Relaxed structures from a DFT study of Al(C2H5)2(EtCp) adsorbed on Al/Ir-terminated IrAl(110)

They can include metastable forms and reference structures, such as a clean host or a free molecule. Learned potentials proposed many of the starting structures, and made any amorphous part.

A slab (Al57C11H19Ir56), relaxed in rev-vdW-DF2 with the first 56 atoms held:
143
Lattice="14.7277 0 0 -4.9092 12.1497 0 0 0 25" pbc="T T F"
Al 3.682 0 6
Al 11.046 0 6
Ir 1.227 0.868 6
Ir 8.591 0.868 6
Al 6.137 1.736 6
Al 13.5 1.736 6
Ir 3.682 2.603 6
Ir 11.046 2.603 6
Al 1.227 3.471 6
Al 8.591 3.471 6
Ir -1.227 4.339 6
Ir 6.137 4.339 6
Al 3.682 5.207 6
Al 11.046 5.207 6
Ir 1.227 6.075 6
Ir 8.591 6.075 6
Al -1.227 6.943 6
Al 6.137 6.943 6
Ir 3.682 7.811 6
Ir 11.046 7.811 6
Al 1.227 8.678 6
Al 8.591 8.678 6
Ir -1.227 9.546 6
Ir 6.137 9.546 6
Al -3.682 10.414 6
Al 3.682 10.414 6
Ir 1.227 11.282 6
Ir 8.591 11.282 6
Al 0 0 8.126
Al 7.364 0 8.126
Ir 4.909 0.868 8.126
Ir 12.273 0.868 8.126
Al 2.455 1.736 8.126
Al 9.819 1.736 8.126
Ir 0 2.603 8.126
Ir 7.364 2.603 8.126
Al 4.909 3.471 8.126
Al 12.273 3.471 8.126
Ir 2.455 4.339 8.126
Ir 9.819 4.339 8.126
Al 0 5.207 8.126
Al 7.364 5.207 8.126
Ir -2.455 6.075 8.126
Ir 4.909 6.075 8.126
Al 2.455 6.943 8.126
Al 9.819 6.943 8.126
Ir 0 7.811 8.126
Ir 7.364 7.811 8.126
Al -2.455 8.678 8.126
Al 4.909 8.678 8.126
Ir 2.455 9.546 8.126
Ir 9.819 9.546 8.126
Al 0 10.414 8.126
Al 7.364 10.414 8.126
Ir -2.455 11.282 8.126
Ir 4.909 11.282 8.126
Ir 8.618 0.84 10.211
Ir 1.228 0.863 10.192
Ir 3.675 2.609 10.191
Ir 11.052 2.602 10.192
Ir -1.226 4.341 10.192
Ir 6.106 4.382 10.22
Ir 1.227 6.076 10.193
Ir 8.59 6.084 10.193
Ir 11.046 7.814 10.194
Al 8.605 8.691 10.227
Ir -1.226 9.537 10.195
Ir 6.12 9.571 10.231
Ir 1.244 11.243 10.215
Ir 8.588 11.286 10.197
Al 11.055 0.01 10.291
Al 6.133 1.742 10.257
Al 13.505 1.739 10.261
Al 1.216 3.463 10.261
Al 8.592 3.477 10.254
Al 3.678 5.207 10.293
Al 11.045 5.21 10.264
Al -1.232 6.938 10.259
Al 6.136 6.941 10.303
Ir 3.687 7.808 10.254
Al 1.221 8.671 10.294
Al -3.682 10.414 10.269
Al 3.679 10.411 10.292
Al -1.232 12.148 10.253
Ir 4.882 0.849 12.263
Ir 12.306 0.889 12.283
Ir -0.006 2.594 12.276
Ir 7.379 2.615 12.253
Ir 2.416 4.312 12.267
Ir 9.836 4.341 12.269
Ir -2.453 6.078 12.27
Ir -0.038 7.784 12.285
Ir 7.407 7.82 12.29
Ir 9.802 9.527 12.264
Ir -2.457 11.283 12.268
Al 7.317 0.071 12.374
Al 4.907 3.41 12.441
Al 7.41 5.197 12.445
Al 2.409 6.922 12.392
Al 4.922 8.668 12.43
Ir 2.478 9.58 12.43
Al -0.038 10.395 12.432
Ir 4.867 11.281 12.411
Al 2.435 1.721 12.529
Al 9.846 1.773 12.454
Al 12.291 3.49 12.528
Al -0.028 5.177 12.532
Ir 4.9 6.002 12.512
Al 9.836 6.928 12.532
Al -2.486 8.676 12.507
Al 7.379 10.422 12.451
Al -4.892 12.146 12.511
Al 6.123 7.443 14.374
C 3.935 11.355 14.424
C 3.215 9.093 14.464
C 2.717 10.457 14.494
C 5.122 10.525 14.464
H 3.41 5.467 14.675
C 4.485 5.707 14.69
C 4.722 9.076 14.682
H 8.805 0.186 14.906
H 2.628 8.302 14.937
H 6.034 10.895 14.939
H 1.022 11.745 14.912
H 4.924 3.594 15.022
H 0.189 9.259 14.963
H 6.311 4.635 15.349
H 4.48 6.609 15.349
C 5.215 4.579 15.426
C 1.571 10.91 15.386
H 8.602 8.822 15.637
H 4.888 8.842 15.758
C 0.596 9.82 15.822
H 7.841 6.409 15.967
C 7.133 7.249 16.071
H 2.04 11.35 16.288
C 7.903 8.528 16.438
H -0.254 10.261 16.361
H 4.952 4.577 16.498
H 1.08 9.09 16.489
H 7.227 9.383 16.607
H 6.446 6.969 16.892
H 8.493 8.403 17.36

A slab (Al57C11H19Ir56), relaxed in rev-vdW-DF2 with the first 56 atoms held:
143
Lattice="14.7277 0 0 -4.9092 12.1497 0 0 0 25" pbc="T T F"
Al 3.682 0 6
Al 11.046 0 6
Ir 1.227 0.868 6
Ir 8.591 0.868 6
Al 6.137 1.736 6
Al 13.5 1.736 6
Ir 3.682 2.603 6
Ir 11.046 2.603 6
Al 1.227 3.471 6
Al 8.591 3.471 6
Ir -1.227 4.339 6
Ir 6.137 4.339 6
Al 3.682 5.207 6
Al 11.046 5.207 6
Ir 1.227 6.075 6
Ir 8.591 6.075 6
Al -1.227 6.943 6
Al 6.137 6.943 6
Ir 3.682 7.811 6
Ir 11.046 7.811 6
Al 1.227 8.678 6
Al 8.591 8.678 6
Ir -1.227 9.546 6
Ir 6.137 9.546 6
Al -3.682 10.414 6
Al 3.682 10.414 6
Ir 1.227 11.282 6
Ir 8.591 11.282 6
Al 0 0 8.126
Al 7.364 0 8.126
Ir 4.909 0.868 8.126
Ir 12.273 0.868 8.126
Al 2.455 1.736 8.126
Al 9.819 1.736 8.126
Ir 0 2.603 8.126
Ir 7.364 2.603 8.126
Al 4.909 3.471 8.126
Al 12.273 3.471 8.126
Ir 2.455 4.339 8.126
Ir 9.819 4.339 8.126
Al 0 5.207 8.126
Al 7.364 5.207 8.126
Ir -2.455 6.075 8.126
Ir 4.909 6.075 8.126
Al 2.455 6.943 8.126
Al 9.819 6.943 8.126
Ir 0 7.811 8.126
Ir 7.364 7.811 8.126
Al -2.455 8.678 8.126
Al 4.909 8.678 8.126
Ir 2.455 9.546 8.126
Ir 9.819 9.546 8.126
Al 0 10.414 8.126
Al 7.364 10.414 8.126
Ir -2.455 11.282 8.126
Ir 4.909 11.282 8.126
Ir 1.226 0.864 10.197
Ir 8.595 0.867 10.198
Al 6.151 1.742 10.248
Ir 3.692 2.59 10.186
Ir 11.047 2.603 10.193
Ir -1.23 4.341 10.196
Ir 6.143 4.334 10.192
Ir 1.197 6.106 10.21
Ir 8.594 6.077 10.191
Ir 3.669 7.836 10.208
Ir 11.045 7.804 10.193
Ir -1.206 9.524 10.242
Ir 6.133 9.553 10.194
Ir 1.245 11.253 10.246
Ir 8.589 11.278 10.19
Al 11.049 0.003 10.259
Al 13.5 1.736 10.269
Al 1.23 3.471 10.254
Al 8.599 3.477 10.268
Al 3.683 5.195 10.257
Al 11.045 5.204 10.257
Al -1.236 6.938 10.296
Al 6.141 6.941 10.257
Al 1.229 8.689 10.313
Al 8.586 8.675 10.259
Al -3.684 10.408 10.255
Al 3.686 10.416 10.297
Al -1.23 12.139 10.274
Ir 4.917 0.896 12.295
Ir 12.262 0.866 12.272
Ir 0.009 2.601 12.272
Ir 7.372 2.62 12.263
Ir 2.437 4.335 12.258
Ir 9.834 4.351 12.272
Ir 12.24 6.044 12.284
Ir 4.934 6.063 12.26
Ir 7.37 7.807 12.27
Ir 9.799 9.537 12.263
Ir -2.496 11.277 12.278
Ir 4.939 11.312 12.282
Al 7.374 0.013 12.436
Al 2.494 6.874 12.368
Ir 0.026 7.847 12.415
Al -2.492 8.651 12.414
Al 4.957 8.684 12.429
Ir 2.475 9.483 12.437
Al 14.689 0.008 12.472
Al 2.472 1.753 12.472
Al 9.829 1.765 12.515
Al 12.273 3.446 12.525
Al 4.889 3.472 12.504
Al -0.022 5.189 12.455
Al 7.385 5.214 12.508
Al 9.8 6.939 12.531
Al 7.376 10.412 12.517
Al -0.037 10.503 12.64
C 0.908 7.7 14.427
H -2.719 11.326 14.401
C 2.219 8.446 14.5
C -0.167 8.673 14.469
C 1.893 9.854 14.532
Al 5.013 0.27 14.722
C 0.409 10.066 14.691
H 3.816 6.988 14.79
H 0.827 6.726 14.918
H -1.123 8.424 14.936
H 4.863 9.382 14.974
H 2.579 10.55 15.015
H 6.83 2.813 15.096
H 7.608 0.446 15.305
C 3.343 7.835 15.325
C -2.62 11.525 15.52
H 2.911 1.448 15.617
H 0.141 10.383 15.721
C 3.334 0.442 15.798
C 6.651 0.742 15.775
C 4.415 8.807 15.804
H -3.645 11.779 15.839
C 6.692 2.254 16.042
H -2.358 10.547 15.956
H 2.853 7.377 16.206
H 5.23 8.262 16.299
H 5.76 2.622 16.503
H 4.007 9.54 16.517
H 6.6 0.191 16.736
H 7.523 2.549 16.704
H 3.618 0.425 16.867
